Relaxed structures: RaBe2P2

In RaBe2P2, a fraction x of the P atoms was replaced by As. Every composition used one cell of 10 atoms with 4 of these sites, and the atoms and the lattice relaxed.

RaBe2P2 (I4/mmm), relaxed in BEEF-vdW (VASP):
{"group": "I4/mmm", "cell": {"a": 3.796, "c": 13.12}, "sites": [["Be", "4d", 0, 0.5, 0.25], ["P", "4e", 0, 0, 0.3433], ["Ra", "2a", 0, 0, 0]]}

Ra2Be4AsP3 (Amm2), relaxed in PBEsol (our DFT code):
{"group": "Amm2", "cell": {"a": 5.355, "b": 5.355, "c": 12.979}, "sites": [["As", "2b", 0.5, 0, 0.1521], ["Be", "8f", 0.2445, 0.2439, 0.7515], ["P", "2a", 0, 0, 0.3456], ["P", "2a", 0, 0, 0.6556], ["P", "2b", 0.5, 0, 0.8452], ["Ra", "2a", 0, 0, 0.9983], ["Ra", "2b", 0.5, 0, 0.4972]]}

RaBe2AsP (Cmcm), relaxed in PBEsol (our DFT code):
{"group": "Cmcm", "cell": {"a": 5.403, "b": 13.069, "c": 5.397}, "sites": [["As", "4c", 0, 0.0983, 0.25], ["Be", "8e", 0.2373, 0.5, 0], ["P", "4c", 0, 0.4056, 0.25], ["Ra", "4c", 0, 0.2492, 0.75]]}

RaBe2AsP (Cmcm), relaxed in r2SCAN (our DFT code):
{"group": "Cmcm", "cell": {"a": 5.459, "b": 13.309, "c": 5.454}, "sites": [["As", "4c", 0, 0.0968, 0.25], ["Be", "8e", 0.2378, 0.5, 0], ["P", "4c", 0, 0.408, 0.25], ["Ra", "4c", 0, 0.2485, 0.75]]}

RaBe2AsP (Cmcm), relaxed in BEEF-vdW (VASP):
{"group": "Cmcm", "cell": {"a": 5.474, "b": 13.332, "c": 5.465}, "sites": [["As", "4c", 0, 0.0973, 0.25], ["Be", "8e", 0.2355, 0.5, 0], ["P", "4c", 0, 0.4078, 0.25], ["Ra", "4c", 0, 0.2482, 0.75]]}

Ra2Be4As3P (Amm2), relaxed in PBEsol (our DFT code):
{"group": "Amm2", "cell": {"a": 5.442, "b": 5.441, "c": 13.159}, "sites": [["As", "2a", 0, 0, 0.652], ["As", "2b", 0.5, 0, 0.1525], ["As", "2b", 0.5, 0, 0.8484], ["Be", "8f", 0.244, 0.2434, 0.2515], ["P", "2a", 0, 0, 0.345], ["Ra", "2a", 0, 0, 0.9976], ["Ra", "2b", 0.5, 0, 0.4985]]}

Ra2Be4As3P (Amm2), relaxed in r2SCAN (our DFT code):
{"group": "Amm2", "cell": {"a": 5.497, "b": 5.496, "c": 13.398}, "sites": [["As", "2a", 0, 0, 0.654], ["As", "2b", 0.5, 0, 0.1545], ["As", "2b", 0.5, 0, 0.8467], ["Be", "8f", 0.2442, 0.2436, 0.2513], ["P", "2a", 0, 0, 0.3426], ["Ra", "2a", 0, 0, 0.9977], ["Ra", "2b", 0.5, 0, 0.4991]]}

RaBe2As2 (I4/mmm), relaxed in HSE06 (our DFT code):
{"group": "I4/mmm", "cell": {"a": 3.901, "c": 13.429}, "sites": [["As", "4e", 0, 0, 0.3465], ["Be", "4d", 0, 0.5, 0.25], ["Ra", "2a", 0, 0, 0]]}

RaBe2As2 (I4/mmm), relaxed in PBEsol (our DFT code):
{"group": "I4/mmm", "cell": {"a": 3.877, "c": 13.25}, "sites": [["As", "4e", 0, 0, 0.3481], ["Be", "4d", 0, 0.5, 0.25], ["Ra", "2a", 0, 0, 0]]}

RaBe2As2 (I4/mmm), relaxed in r2SCAN (our DFT code):
{"group": "I4/mmm", "cell": {"a": 3.916, "c": 13.484}, "sites": [["As", "4e", 0, 0, 0.346], ["Be", "4d", 0, 0.5, 0.25], ["Ra", "2a", 0, 0, 0]]}
